Relaxed structures from a DFT study of these cases:
- a layer of atomic O on the Si-terminated NbSi2(10-12) surface; 4.9 O atoms/nm²
- subsurface interstitial O under the Si-terminated NbSi2(10-12) surface
- inward diffusion of O at the Si-terminated NbSi2(10-12) surface
- outward diffusion of O at the Si-terminated NbSi2(10-12) surface
- the transition state for diffusion of O into the Si-terminated NbSi2(10-12) surface

They can include metastable forms, forms that only their symmetry keeps from distorting, and reference structures, such as a clean host or a free molecule. Many lattices were held, and may come from another functional. Learned potentials proposed many of the starting structures, and made any amorphous part.

A slab (24 Nb, 5 O and 52 Si atoms), relaxed in rev-vdW-DF2 with the first 24 atoms held:
81
Lattice="9.6135 0 0 0 10.6258 0 0 0 23.9" pbc="T T F"
Si 1.15 6.619 5.537
Si 5.957 6.619 5.537
Si 3.553 10.208 5.5
Si 8.36 10.208 5.5
Si 2.403 2.51 5.987
Si 7.21 2.51 5.987
Si 3.657 5.579 6.362
Si 8.464 5.579 6.362
Nb 1.202 9.098 6.381
Nb 6.008 9.098 6.381
Nb 0 1.47 6.812
Nb 4.807 1.47 6.812
Nb 1.202 4.468 7.243
Nb 6.008 4.468 7.243
Si 3.657 7.987 7.262
Si 8.464 7.987 7.262
Si 2.403 0.43 7.637
Si 7.21 0.43 7.637
Si 3.553 3.358 8.124
Si 8.36 3.358 8.124
Si 1.15 6.947 8.087
Si 5.957 6.947 8.087
Si 0 9.874 8.573
Si 4.807 9.874 8.573
Si 1.256 2.307 8.921
Si 6.063 2.308 8.922
Nb 3.589 5.838 8.983
Nb 8.395 5.839 8.98
Nb 2.395 8.818 9.416
Nb 7.204 8.821 9.416
Nb 3.604 1.198 9.838
Nb 8.418 1.203 9.829
Si 1.237 4.724 9.828
Si 6.05 4.723 9.82
Si 4.81 7.8 10.233
Si 9.607 7.799 10.226
Si 1.145 0.089 10.7
Si 5.96 0.098 10.693
Si 3.543 3.689 10.674
Si 8.35 3.696 10.678
Si 2.375 6.619 11.164
Si 7.175 6.623 11.162
Nb 1.214 2.587 11.547
Nb 6.011 2.593 11.543
Si 3.651 9.671 11.553
Si 8.46 9.684 11.562
Nb 4.791 5.584 11.967
Nb 9.598 5.587 11.998
Si 3.657 1.471 12.421
Si 8.463 1.488 12.404
Nb 1.185 8.568 12.433
Nb 5.993 8.575 12.458
Si 2.394 4.544 12.82
Si 7.191 4.569 12.815
Si 1.125 0.428 13.244
Si 5.921 0.439 13.215
Si 3.55 7.46 13.289
Si 8.344 7.476 13.271
Si 0.031 3.353 13.729
Si 4.818 3.39 13.704
Nb 3.573 9.955 14.12
Nb 8.392 9.999 14.149
Si 6.022 6.377 14.238
Si 1.231 6.369 14.256
Nb 7.21 2.313 14.501
Nb 2.427 2.248 14.564
Nb 3.653 5.288 15.022
Nb 8.46 5.266 15.029
Si 0.917 8.774 15.058
Si 5.896 8.98 15.166
Si 5.41 0.799 15.592
Si 0.502 0.898 15.596
O 3.727 0.963 15.635
O 8.434 1.006 15.646
Si 8.182 7.773 15.701
Si 1.296 4.259 15.783
Si 6.075 4.276 15.766
Si 3.768 7.775 15.761
O 2.429 8.946 15.883
O 4.711 4.522 16.648
O 9.523 4.533 16.636

A slab (24 Nb, 5 O and 52 Si atoms), relaxed in rev-vdW-DF2 with the first 24 atoms held:
81
Lattice="9.6135 0 0 0 10.6258 0 0 0 23.9" pbc="T T F"
Si 1.15 6.619 5.537
Si 5.957 6.619 5.537
Si 3.553 10.208 5.5
Si 8.36 10.208 5.5
Si 2.403 2.51 5.987
Si 7.21 2.51 5.987
Si 3.657 5.579 6.362
Si 8.464 5.579 6.362
Nb 1.202 9.098 6.381
Nb 6.008 9.098 6.381
Nb 0 1.47 6.812
Nb 4.807 1.47 6.812
Nb 1.202 4.468 7.243
Nb 6.008 4.468 7.243
Si 3.657 7.987 7.262
Si 8.464 7.987 7.262
Si 2.403 0.43 7.637
Si 7.21 0.43 7.637
Si 3.553 3.358 8.124
Si 8.36 3.358 8.124
Si 1.15 6.947 8.087
Si 5.957 6.947 8.087
Si 0 9.874 8.573
Si 4.807 9.874 8.573
Si 1.252 2.307 8.917
Si 6.062 2.305 8.919
Nb 3.593 5.842 8.984
Nb 8.398 5.844 8.98
Nb 2.396 8.821 9.416
Nb 7.205 8.821 9.416
Nb 3.605 1.196 9.835
Nb 8.416 1.198 9.837
Si 1.243 4.728 9.822
Si 6.055 4.724 9.817
Si -0.001 7.804 10.239
Si 4.812 7.807 10.247
Si 1.143 0.084 10.703
Si 5.95 0.083 10.705
Si 3.539 3.688 10.667
Si 8.349 3.692 10.667
Si 2.369 6.643 11.165
Si 7.167 6.639 11.153
Nb 1.204 2.591 11.531
Nb 6.011 2.595 11.532
Si 3.637 9.667 11.573
Si 8.453 9.665 11.576
Nb 4.785 5.577 11.948
Nb 9.596 5.591 11.962
Si 3.648 1.477 12.405
Si 8.456 1.474 12.416
Nb 1.18 8.566 12.475
Nb 5.987 8.565 12.506
Si 2.383 4.553 12.794
Si 7.194 4.558 12.802
Si 1.117 0.443 13.233
Si 5.925 0.465 13.209
Si 8.314 7.45 13.306
Si 3.556 7.467 13.304
Si 0.014 3.393 13.701
Si 4.825 3.39 13.694
Nb 3.568 9.995 14.133
Nb 8.358 9.975 14.149
Si 6.044 6.337 14.181
Si 1.22 6.373 14.227
Nb 2.408 2.319 14.501
Nb 7.217 2.31 14.518
Nb 3.641 5.275 15.006
Nb 8.474 5.275 15.019
Si 1.196 9.15 15.17
Si 5.985 9.221 15.248
Si 0.551 0.883 15.575
Si 5.341 0.905 15.568
O 3.656 1.037 15.618
O 8.48 1.015 15.636
Si 8.874 7.776 15.659
Si 1.291 4.279 15.771
Si 6.102 4.293 15.772
Si 3.886 7.749 15.774
O 5.356 8.226 16.496
O 4.721 4.558 16.622
O 9.536 4.551 16.642

A slab (24 Nb, 5 O and 52 Si atoms), relaxed in rev-vdW-DF2 with the first 24 atoms held:
81
Lattice="9.6135 0 0 0 10.6258 0 0 0 23.9" pbc="T T F"
Si 1.15 6.619 5.537
Si 5.957 6.619 5.537
Si 3.553 10.208 5.5
Si 8.36 10.208 5.5
Si 2.403 2.51 5.987
Si 7.21 2.51 5.987
Si 3.657 5.579 6.362
Si 8.464 5.579 6.362
Nb 1.202 9.098 6.381
Nb 6.008 9.098 6.381
Nb 0 1.47 6.812
Nb 4.807 1.47 6.812
Nb 1.202 4.468 7.243
Nb 6.008 4.468 7.243
Si 3.657 7.987 7.262
Si 8.464 7.987 7.262
Si 2.403 0.43 7.637
Si 7.21 0.43 7.637
Si 3.553 3.358 8.124
Si 8.36 3.358 8.124
Si 1.15 6.947 8.087
Si 5.957 6.947 8.087
Si 0 9.874 8.573
Si 4.807 9.874 8.573
Si 1.254 2.299 8.921
Si 6.067 2.306 8.922
Nb 3.585 5.837 8.974
Nb 8.395 5.839 8.979
Nb 2.396 8.819 9.419
Nb 7.199 8.819 9.422
Nb 3.608 1.197 9.834
Nb 8.415 1.197 9.832
Si 1.238 4.719 9.82
Si 6.046 4.726 9.821
Si 4.804 7.797 10.238
Si 9.608 7.801 10.229
Si 1.148 0.085 10.715
Si 5.96 0.094 10.703
Si 3.548 3.689 10.662
Si 8.351 3.689 10.665
Si 2.379 6.615 11.164
Si 7.172 6.629 11.157
Nb 1.204 2.567 11.533
Nb 6.005 2.585 11.535
Si 3.662 9.677 11.564
Si 8.471 9.687 11.559
Nb 4.783 5.585 11.979
Nb 9.583 5.608 11.956
Si 3.668 1.476 12.42
Nb 1.189 8.566 12.441
Si 8.463 1.464 12.451
Nb 5.996 8.582 12.459
Si 2.363 4.544 12.773
Si 7.18 4.569 12.789
Si 5.965 0.453 13.234
Si 1.123 0.432 13.299
Si 3.542 7.453 13.318
Si 8.348 7.463 13.314
Si 4.842 3.384 13.713
Si 9.599 3.385 13.656
Si 5.969 6.375 14.227
Nb 8.418 9.946 14.154
Nb 3.572 9.995 14.155
Si 1.147 6.321 14.267
Nb 2.423 2.319 14.524
Nb 7.211 2.388 14.561
Nb 3.51 5.232 14.961
Nb 8.384 5.254 14.96
Si 0.934 8.673 15.039
Si 5.74 8.866 15.111
Si 9.576 1.391 15.39
Si 5.365 0.848 15.568
O 3.66 1.037 15.604
Si 3.687 7.688 15.83
Si 8.458 7.664 15.848
Si 5.747 4.488 15.875
O 2.409 8.957 15.882
Si 0.668 3.671 16.015
O 7.26 8.945 15.955
O 2.357 3.825 16.122
O 7.246 3.841 16.222

A slab (24 Nb, 5 O and 52 Si atoms), relaxed in rev-vdW-DF2 with the first 24 atoms held:
81
Lattice="9.6135 0 0 0 10.6258 0 0 0 23.9" pbc="T T F"
Si 1.15 6.619 5.537
Si 5.957 6.619 5.537
Si 3.553 10.208 5.5
Si 8.36 10.208 5.5
Si 2.403 2.51 5.987
Si 7.21 2.51 5.987
Si 3.657 5.579 6.362
Si 8.464 5.579 6.362
Nb 1.202 9.098 6.381
Nb 6.008 9.098 6.381
Nb 0 1.47 6.812
Nb 4.807 1.47 6.812
Nb 1.202 4.468 7.243
Nb 6.008 4.468 7.243
Si 3.657 7.987 7.262
Si 8.464 7.987 7.262
Si 2.403 0.43 7.637
Si 7.21 0.43 7.637
Si 3.553 3.358 8.124
Si 8.36 3.358 8.124
Si 1.15 6.947 8.087
Si 5.957 6.947 8.087
Si 0 9.874 8.573
Si 4.807 9.874 8.573
Si 1.255 2.301 8.924
Si 6.063 2.306 8.925
Nb 3.587 5.837 8.974
Nb 8.398 5.836 8.977
Nb 2.395 8.821 9.421
Nb 7.196 8.823 9.422
Nb 3.604 1.198 9.843
Nb 8.415 1.197 9.829
Si 1.239 4.717 9.817
Si 6.049 4.723 9.819
Si 4.802 7.795 10.233
Si 9.608 7.794 10.228
Si 1.145 0.089 10.708
Si 5.954 0.1 10.707
Si 3.545 3.684 10.672
Si 8.355 3.685 10.668
Si 7.173 6.627 11.149
Si 2.382 6.613 11.159
Nb 1.198 2.572 11.539
Nb 6.003 2.591 11.544
Si 3.66 9.683 11.571
Si 8.471 9.684 11.551
Nb 4.786 5.586 11.97
Nb 9.592 5.591 11.958
Si 8.455 1.462 12.437
Nb 1.192 8.565 12.429
Si 3.648 1.493 12.45
Nb 5.994 8.579 12.451
Si 2.372 4.55 12.779
Si 7.196 4.58 12.779
Si 5.944 0.444 13.246
Si 1.125 0.43 13.296
Si 8.338 7.431 13.299
Si 3.54 7.459 13.309
Si 0.002 3.357 13.711
Si 4.811 3.357 13.726
Nb 8.407 9.887 14.139
Si 1.177 6.344 14.216
Si 5.979 6.403 14.225
Nb 3.551 9.996 14.17
Nb 7.176 2.396 14.491
Nb 2.387 2.388 14.588
Nb 3.563 5.238 14.956
Nb 8.391 5.238 14.973
Si 0.919 8.657 15.025
Si 5.735 8.904 15.082
Si 9.403 1.304 15.28
Si 5.338 0.907 15.57
O 3.637 1.032 15.636
Si 5.97 4.437 15.748
Si 8.41 7.649 15.821
Si 3.691 7.698 15.808
O 2.383 8.936 15.884
O 7.236 8.935 15.958
Si 0.707 3.819 16.119
O 2.409 3.964 16.135
O 0.859 2.05 16.389

A slab (24 Nb, 5 O and 52 Si atoms), relaxed in rev-vdW-DF2 with the first 24 atoms held:
81
Lattice="9.6135 0 0 0 10.6258 0 0 0 23.9" pbc="T T F"
Si 1.15 6.619 5.537
Si 5.957 6.619 5.537
Si 3.553 10.208 5.5
Si 8.36 10.208 5.5
Si 2.403 2.51 5.987
Si 7.21 2.51 5.987
Si 3.657 5.579 6.362
Si 8.464 5.579 6.362
Nb 1.202 9.098 6.381
Nb 6.008 9.098 6.381
Nb 0 1.47 6.812
Nb 4.807 1.47 6.812
Nb 1.202 4.468 7.243
Nb 6.008 4.468 7.243
Si 3.657 7.987 7.262
Si 8.464 7.987 7.262
Si 2.403 0.43 7.637
Si 7.21 0.43 7.637
Si 3.553 3.358 8.124
Si 8.36 3.358 8.124
Si 1.15 6.947 8.087
Si 5.957 6.947 8.087
Si 0 9.874 8.573
Si 4.807 9.874 8.573
Si 1.255 2.304 8.918
Si 6.063 2.304 8.921
Nb 3.589 5.84 8.982
Nb 8.396 5.84 8.974
Nb 2.395 8.82 9.421
Nb 7.202 8.819 9.419
Nb 3.603 1.195 9.836
Nb 8.415 1.197 9.837
Si 1.243 4.721 9.819
Si 6.046 4.726 9.818
Si 0.005 7.798 10.241
Si 4.806 7.797 10.237
Si 1.151 0.086 10.708
Si 5.954 0.088 10.703
Si 3.55 3.685 10.669
Si 8.349 3.692 10.658
Si 2.375 6.626 11.169
Si 7.178 6.628 11.158
Nb 1.215 2.572 11.532
Nb 6.01 2.583 11.54
Si 3.657 9.67 11.574
Si 8.467 9.675 11.559
Nb 4.784 5.584 11.974
Nb 9.588 5.596 11.957
Si 3.658 1.474 12.426
Si 8.463 1.471 12.431
Nb 5.996 8.579 12.449
Nb 1.191 8.575 12.481
Si 2.363 4.566 12.779
Si 7.182 4.56 12.772
Si 5.925 0.444 13.24
Si 1.109 0.443 13.26
Si 3.536 7.432 13.333
Si 8.346 7.452 13.314
Si 9.606 3.421 13.627
Si 4.854 3.34 13.736
Nb 8.364 9.971 14.143
Si 1.147 6.357 14.246
Si 5.987 6.37 14.23
Nb 3.595 9.971 14.169
Nb 2.41 2.336 14.539
Nb 7.221 2.322 14.536
Nb 8.37 5.256 14.936
Nb 3.541 5.164 14.969
Si 5.71 8.751 15.119
Si 0.942 8.859 15.14
Si 5.304 0.871 15.606
O 3.623 1.03 15.64
O 8.429 0.986 15.622
Si 0.502 0.854 15.665
Si 5.952 4.386 15.755
Si 8.504 7.689 15.817
Si 3.685 7.606 15.851
O 2.477 8.907 15.94
O 7.24 8.936 15.911
Si 0.636 3.748 15.961
O 2.333 3.885 16.111

A slab (24 Nb, 5 O and 52 Si atoms), relaxed in rev-vdW-DF2 with the first 24 atoms held:
81
Lattice="9.6135 0 0 0 10.6258 0 0 0 23.9" pbc="T T F"
Si 1.15 6.619 5.537
Si 5.957 6.619 5.537
Si 3.553 10.208 5.5
Si 8.36 10.208 5.5
Si 2.403 2.51 5.987
Si 7.21 2.51 5.987
Si 3.657 5.579 6.362
Si 8.464 5.579 6.362
Nb 1.202 9.098 6.381
Nb 6.008 9.098 6.381
Nb 0 1.47 6.812
Nb 4.807 1.47 6.812
Nb 1.202 4.468 7.243
Nb 6.008 4.468 7.243
Si 3.657 7.987 7.262
Si 8.464 7.987 7.262
Si 2.403 0.43 7.637
Si 7.21 0.43 7.637
Si 3.553 3.358 8.124
Si 8.36 3.358 8.124
Si 1.15 6.947 8.087
Si 5.957 6.947 8.087
Si 0 9.874 8.573
Si 4.807 9.874 8.573
Si 1.253 2.301 8.924
Si 6.065 2.305 8.92
Nb 3.584 5.843 8.986
Nb 8.398 5.839 8.98
Nb 2.395 8.817 9.431
Nb 7.2 8.823 9.415
Nb 3.608 1.195 9.831
Nb 8.415 1.195 9.827
Si 1.246 4.718 9.819
Si 6.047 4.726 9.817
Si 4.806 7.808 10.233
Si 9.612 7.8 10.233
Si 1.152 0.092 10.722
Si 5.955 0.096 10.698
Si 3.552 3.679 10.655
Si 8.35 3.687 10.661
Si 2.367 6.621 11.193
Si 7.165 6.628 11.153
Nb 1.209 2.576 11.543
Nb 6.003 2.589 11.537
Si 3.662 9.692 11.575
Si 8.475 9.685 11.558
Nb 9.569 5.571 11.946
Nb 4.789 5.579 11.973
Si 3.66 1.484 12.421
Si 8.465 1.451 12.423
Nb 1.175 8.579 12.45
Nb 6.001 8.588 12.455
Si 2.388 4.559 12.77
Si 7.178 4.575 12.772
Si 5.961 0.455 13.235
Si 1.122 0.437 13.303
Si 3.656 7.496 13.301
Si 8.335 7.475 13.27
Si 9.56 3.348 13.673
Si 4.84 3.356 13.72
Nb 3.618 10.039 14.17
Nb 8.408 9.957 14.169
Si 5.957 6.367 14.268
Si 1.063 5.927 14.362
O 1.28 7.619 14.404
Nb 2.412 2.338 14.546
Nb 7.212 2.365 14.501
Nb 3.55 5.164 14.996
Nb 8.333 5.227 14.975
Si 5.705 8.837 15.105
Si 0.896 9.017 15.28
Si 9.577 1.374 15.404
Si 5.378 0.899 15.571
O 3.681 1.093 15.614
Si 5.927 4.335 15.773
Si 3.645 7.699 15.814
Si 8.405 7.672 15.811
Si 0.63 3.685 16.042
O 7.212 8.938 15.954
O 2.452 9.109 15.973
O 2.345 3.797 16.16

A slab (24 Nb, 5 O and 52 Si atoms), relaxed in rev-vdW-DF2 with the first 24 atoms held:
81
Lattice="9.6135 0 0 0 10.6258 0 0 0 23.9" pbc="T T F"
Si 1.15 6.619 5.537
Si 5.957 6.619 5.537
Si 3.553 10.208 5.5
Si 8.36 10.208 5.5
Si 2.403 2.51 5.987
Si 7.21 2.51 5.987
Si 3.657 5.579 6.362
Si 8.464 5.579 6.362
Nb 1.202 9.098 6.381
Nb 6.008 9.098 6.381
Nb 0 1.47 6.812
Nb 4.807 1.47 6.812
Nb 1.202 4.468 7.243
Nb 6.008 4.468 7.243
Si 3.657 7.987 7.262
Si 8.464 7.987 7.262
Si 2.403 0.43 7.637
Si 7.21 0.43 7.637
Si 3.553 3.358 8.124
Si 8.36 3.358 8.124
Si 1.15 6.947 8.087
Si 5.957 6.947 8.087
Si 0 9.874 8.573
Si 4.807 9.874 8.573
Si 1.268 2.346 8.915
Si 6.066 2.322 8.928
Nb 3.588 5.84 8.986
Nb 8.403 5.843 8.979
Nb 2.41 8.813 9.424
Nb 7.205 8.83 9.423
Nb 3.63 1.214 9.835
Nb 8.42 1.21 9.846
Si 1.246 4.733 9.834
Si 6.053 4.739 9.829
Si 0.005 7.83 10.234
Si 4.822 7.803 10.247
Si 1.209 0.186 10.423
Si 5.957 0.104 10.72
Si 3.547 3.692 10.681
Si 8.365 3.703 10.674
Si 2.388 6.635 11.181
Si 7.182 6.641 11.16
Nb 1.223 2.563 11.58
Nb 6.018 2.598 11.565
Si 3.699 9.678 11.6
Si 8.409 9.675 11.601
Nb 4.786 5.601 11.981
Nb 9.603 5.622 11.971
O 1.275 0.296 12.134
Si 3.698 1.506 12.481
Si 8.382 1.491 12.461
Nb 1.203 8.591 12.451
Nb 6.009 8.604 12.472
Si 2.383 4.545 12.792
Si 7.198 4.597 12.781
Si 5.963 0.464 13.289
Si 8.342 7.471 13.331
Si 3.545 7.453 13.354
Si 9.6 3.369 13.697
Si 1.104 0.334 13.846
Si 4.843 3.387 13.751
Si 1.189 6.375 14.204
Nb 8.373 9.948 14.206
Nb 3.633 9.991 14.245
Si 5.982 6.41 14.257
Nb 2.436 2.366 14.644
Nb 7.192 2.427 14.551
Nb 8.386 5.306 14.938
Nb 3.535 5.21 14.997
Si 0.953 8.664 15.073
Si 5.745 8.794 15.14
Si 5.382 0.933 15.609
Si 9.48 1.488 15.56
O 3.686 1.089 15.711
Si 5.956 4.451 15.768
Si 3.694 7.651 15.872
Si 8.456 7.689 15.868
Si 0.616 3.775 16.039
O 2.42 8.909 15.954
O 7.252 8.958 16
O 2.321 3.931 16.174

A slab (24 Nb, 5 O and 52 Si atoms), relaxed in rev-vdW-DF2 with the first 24 atoms held:
81
Lattice="9.6135 0 0 0 10.6258 0 0 0 23.9" pbc="T T F"
Si 1.15 6.619 5.537
Si 5.957 6.619 5.537
Si 3.553 10.208 5.5
Si 8.36 10.208 5.5
Si 2.403 2.51 5.987
Si 7.21 2.51 5.987
Si 3.657 5.579 6.362
Si 8.464 5.579 6.362
Nb 1.202 9.098 6.381
Nb 6.008 9.098 6.381
Nb 0 1.47 6.812
Nb 4.807 1.47 6.812
Nb 1.202 4.468 7.243
Nb 6.008 4.468 7.243
Si 3.657 7.987 7.262
Si 8.464 7.987 7.262
Si 2.403 0.43 7.637
Si 7.21 0.43 7.637
Si 3.553 3.358 8.124
Si 8.36 3.358 8.124
Si 1.15 6.947 8.087
Si 5.957 6.947 8.087
Si 0 9.874 8.573
Si 4.807 9.874 8.573
Si 1.252 2.299 8.926
Si 6.067 2.3 8.894
Nb 3.58 5.845 8.98
Nb 8.394 5.841 8.987
Nb 2.394 8.828 9.419
Nb 7.199 8.819 9.416
Nb 3.612 1.2 9.841
Nb 8.409 1.2 9.844
Si 1.238 4.723 9.816
Si 6.041 4.72 9.816
Si 4.811 7.818 10.226
Si 9.61 7.806 10.234
Si 3.494 3.698 10.64
Si 1.145 0.089 10.717
Si 5.951 0.067 10.703
Si 8.339 3.699 10.679
Si 2.389 6.618 11.183
Si 7.166 6.63 11.165
Nb 6.011 2.519 11.456
Nb 1.179 2.575 11.541
Si 3.644 9.68 11.586
Si 8.46 9.689 11.555
Nb 0.012 5.607 11.963
Nb 4.773 5.602 12.008
Si 3.631 1.451 12.452
Si 8.463 1.464 12.476
Nb 1.179 8.569 12.451
Nb 5.983 8.59 12.465
Si 7.234 4.636 12.779
Si 2.396 4.531 12.851
O 5.445 3.826 12.964
Si 1.108 0.436 13.302
Si 5.939 0.47 13.258
Si 8.331 7.454 13.294
Si 3.504 7.456 13.366
Si 9.59 3.389 13.68
Nb 8.393 9.925 14.152
Nb 3.551 9.994 14.192
Si 1.143 6.36 14.257
Si 5.898 6.453 14.306
Si 4.798 3.217 14.432
Nb 2.377 2.337 14.583
Nb 7.238 2.37 14.596
Nb 8.326 5.274 14.963
Si 0.902 8.694 15.038
Nb 3.448 5.288 15.123
Si 5.714 8.873 15.117
Si 9.521 1.372 15.408
Si 5.353 0.84 15.609
O 3.633 0.979 15.665
Si 8.401 7.685 15.806
Si 3.649 7.741 15.878
O 2.347 8.988 15.913
Si 0.557 3.708 16.015
Si 5.963 4.648 15.983
O 7.231 8.973 15.967
O 2.249 3.867 16.204

A slab (24 Nb, 5 O and 52 Si atoms), relaxed in rev-vdW-DF2 with the first 24 atoms held:
81
Lattice="9.6135 0 0 0 10.6258 0 0 0 23.9" pbc="T T F"
Si 1.15 6.619 5.537
Si 5.957 6.619 5.537
Si 3.553 10.208 5.5
Si 8.36 10.208 5.5
Si 2.403 2.51 5.987
Si 7.21 2.51 5.987
Si 3.657 5.579 6.362
Si 8.464 5.579 6.362
Nb 1.202 9.098 6.381
Nb 6.008 9.098 6.381
Nb 0 1.47 6.812
Nb 4.807 1.47 6.812
Nb 1.202 4.468 7.243
Nb 6.008 4.468 7.243
Si 3.657 7.987 7.262
Si 8.464 7.987 7.262
Si 2.403 0.43 7.637
Si 7.21 0.43 7.637
Si 3.553 3.358 8.124
Si 8.36 3.358 8.124
Si 1.15 6.947 8.087
Si 5.957 6.947 8.087
Si 0 9.874 8.573
Si 4.807 9.874 8.573
Si 1.242 2.294 8.929
Si 6.058 2.307 8.937
Nb 3.568 5.838 8.983
Nb 8.364 5.813 8.975
Nb 2.392 8.817 9.429
Nb 7.184 8.802 9.45
Si 1.222 4.697 9.827
Si 6.006 4.72 9.832
Nb 3.58 1.199 9.851
Nb 8.392 1.208 9.857
Si 0.22 7.5 10.19
Si 4.793 7.798 10.257
Si 1.178 0.141 10.699
Si 5.888 0.095 10.713
Si 3.53 3.686 10.682
Si 8.308 3.703 10.676
O 8.925 8.692 10.984
Si 2.388 6.595 11.214
Si 7.115 6.605 11.184
Nb 1.165 2.595 11.563
Nb 5.964 2.598 11.572
Si 3.612 9.681 11.594
Si 8.105 9.965 11.742
Nb 4.75 5.581 12.006
Nb 9.558 5.578 12.002
Si 3.614 1.496 12.454
Si 8.459 1.594 12.508
Nb 1.126 8.579 12.464
Nb 5.904 8.59 12.528
Si 2.349 4.537 12.812
Si 7.149 4.591 12.82
Si 1.046 0.455 13.32
Si 5.883 0.477 13.295
Si 3.468 7.453 13.359
Si 8.274 7.458 13.366
Si 9.569 3.427 13.726
Si 4.787 3.373 13.764
Si 1.132 6.361 14.237
Nb 3.49 10.002 14.175
Si 5.916 6.411 14.267
Nb 8.368 9.968 14.254
Nb 2.361 2.34 14.574
Nb 7.148 2.413 14.557
Nb 3.474 5.217 15.008
Nb 8.333 5.286 15
Si 0.895 8.692 15.051
Si 5.668 8.933 15.171
Si 9.519 1.41 15.428
Si 5.304 0.892 15.623
O 3.595 1.043 15.643
Si 5.903 4.448 15.785
Si 3.666 7.685 15.871
Si 8.356 7.69 15.858
O 2.359 8.943 15.909
O 7.179 8.958 16.041
Si 0.584 3.702 16.061
O 2.293 3.875 16.155

A slab (24 Nb, 5 O and 52 Si atoms), relaxed in rev-vdW-DF2 with the first 24 atoms held:
81
Lattice="9.6135 0 0 0 10.6258 0 0 0 23.9" pbc="T T F"
Si 1.15 6.619 5.537
Si 5.957 6.619 5.537
Si 3.553 10.208 5.5
Si 8.36 10.208 5.5
Si 2.403 2.51 5.987
Si 7.21 2.51 5.987
Si 3.657 5.579 6.362
Si 8.464 5.579 6.362
Nb 1.202 9.098 6.381
Nb 6.008 9.098 6.381
Nb 0 1.47 6.812
Nb 4.807 1.47 6.812
Nb 1.202 4.468 7.243
Nb 6.008 4.468 7.243
Si 3.657 7.987 7.262
Si 8.464 7.987 7.262
Si 2.403 0.43 7.637
Si 7.21 0.43 7.637
Si 3.553 3.358 8.124
Si 8.36 3.358 8.124
Si 1.15 6.947 8.087
Si 5.957 6.947 8.087
Si 0 9.874 8.573
Si 4.807 9.874 8.573
Si 1.252 2.302 8.92
Si 6.062 2.304 8.926
Nb 3.588 5.84 8.978
Nb 8.396 5.838 8.979
Nb 2.396 8.821 9.418
Nb 7.2 8.822 9.416
Nb 3.608 1.193 9.835
Nb 8.41 1.196 9.832
Si 1.244 4.723 9.817
Si 6.05 4.725 9.82
Si 9.606 7.801 10.227
Si 4.815 7.8 10.259
Si 1.142 0.088 10.711
Si 5.954 0.078 10.722
Si 3.547 3.683 10.655
Si 8.354 3.689 10.658
Si 2.389 6.627 11.172
Si 7.165 6.645 11.153
Nb 1.2 2.572 11.529
Nb 6.007 2.581 11.544
Si 3.654 9.679 11.57
Si 8.465 9.683 11.557
Nb 9.586 5.61 11.945
Nb 4.78 5.574 11.965
Si 3.663 1.479 12.426
Si 8.465 1.455 12.447
Nb 1.189 8.573 12.438
Nb 5.965 8.558 12.546
Si 2.364 4.541 12.764
Si 7.186 4.576 12.769
Si 1.124 0.442 13.29
Si 5.961 0.449 13.251
Si 8.337 7.46 13.31
Si 3.558 7.434 13.379
Si 4.836 3.367 13.728
Si 9.569 3.382 13.65
Nb 8.453 9.941 14.138
Nb 3.555 10.023 14.134
Si 1.156 6.328 14.201
Si 5.996 6.354 14.184
Nb 2.409 2.332 14.536
Nb 7.194 2.395 14.515
Nb 8.372 5.266 14.938
Nb 3.489 5.16 14.969
Si 0.964 8.647 15.024
Si 5.803 9.007 15.282
Si 9.556 1.367 15.393
Si 5.354 0.889 15.572
O 3.645 1.045 15.609
Si 5.931 4.457 15.759
Si 8.494 7.672 15.825
O 2.424 8.848 15.916
Si 0.569 3.666 16.005
O 7.387 9.011 15.953
O 2.278 3.828 16.103
Si 3.513 7.471 16.052
O 4.929 8.226 16.502

A slab (24 Nb, 5 O and 52 Si atoms), relaxed in rev-vdW-DF2 with the first 24 atoms held:
81
Lattice="9.6135 0 0 0 10.6258 0 0 0 23.9" pbc="T T F"
Si 1.15 6.619 5.537
Si 5.957 6.619 5.537
Si 3.553 10.208 5.5
Si 8.36 10.208 5.5
Si 2.403 2.51 5.987
Si 7.21 2.51 5.987
Si 3.657 5.579 6.362
Si 8.464 5.579 6.362
Nb 1.202 9.098 6.381
Nb 6.008 9.098 6.381
Nb 0 1.47 6.812
Nb 4.807 1.47 6.812
Nb 1.202 4.468 7.243
Nb 6.008 4.468 7.243
Si 3.657 7.987 7.262
Si 8.464 7.987 7.262
Si 2.403 0.43 7.637
Si 7.21 0.43 7.637
Si 3.553 3.358 8.124
Si 8.36 3.358 8.124
Si 1.15 6.947 8.087
Si 5.957 6.947 8.087
Si 0 9.874 8.573
Si 4.807 9.874 8.573
Si 1.255 2.302 8.922
Si 6.062 2.306 8.928
Nb 3.589 5.838 8.978
Nb 8.395 5.839 8.981
Nb 2.394 8.824 9.411
Nb 7.2 8.818 9.422
Nb 3.607 1.2 9.838
Nb 8.41 1.193 9.83
Si 1.246 4.717 9.814
Si 6.046 4.723 9.823
Si 4.8 7.803 10.231
Si 9.606 7.804 10.224
Si 1.138 0.086 10.713
Si 5.95 0.081 10.72
Si 3.548 3.689 10.671
Si 8.362 3.68 10.652
Si 2.379 6.619 11.164
Si 7.173 6.625 11.177
Nb 1.202 2.572 11.535
Nb 6.009 2.577 11.554
Si 3.653 9.687 11.563
Si 8.462 9.696 11.567
Nb 9.6 5.593 11.946
Nb 4.78 5.583 11.987
Si 3.658 1.477 12.434
Si 8.459 1.459 12.433
Nb 1.188 8.576 12.443
Nb 5.97 8.574 12.443
Si 7.219 4.568 12.743
Si 2.367 4.541 12.784
Si 1.11 0.446 13.312
Si 5.953 0.408 13.295
Si 3.527 7.476 13.3
Si 8.411 7.483 13.271
Si 4.831 3.374 13.742
Si 9.585 3.373 13.671
Nb 3.513 10.012 14.139
Si 1.171 6.347 14.218
Nb 8.437 9.98 14.16
Si 5.946 6.152 14.295
Nb 2.409 2.333 14.547
Nb 7.207 2.388 14.5
O 6.019 7.853 14.535
Nb 8.381 5.275 14.932
Nb 3.51 5.182 14.99
Si 0.923 8.674 15.032
Si 9.567 1.395 15.4
Si 5.383 0.886 15.64
O 3.675 1.033 15.607
Si 5.655 9.087 15.703
Si 8.403 7.72 15.797
Si 5.94 4.314 15.856
Si 3.654 7.715 15.868
O 2.375 8.946 15.911
Si 0.622 3.711 16.003
O 2.331 3.854 16.14
O 7.344 9.071 16.145
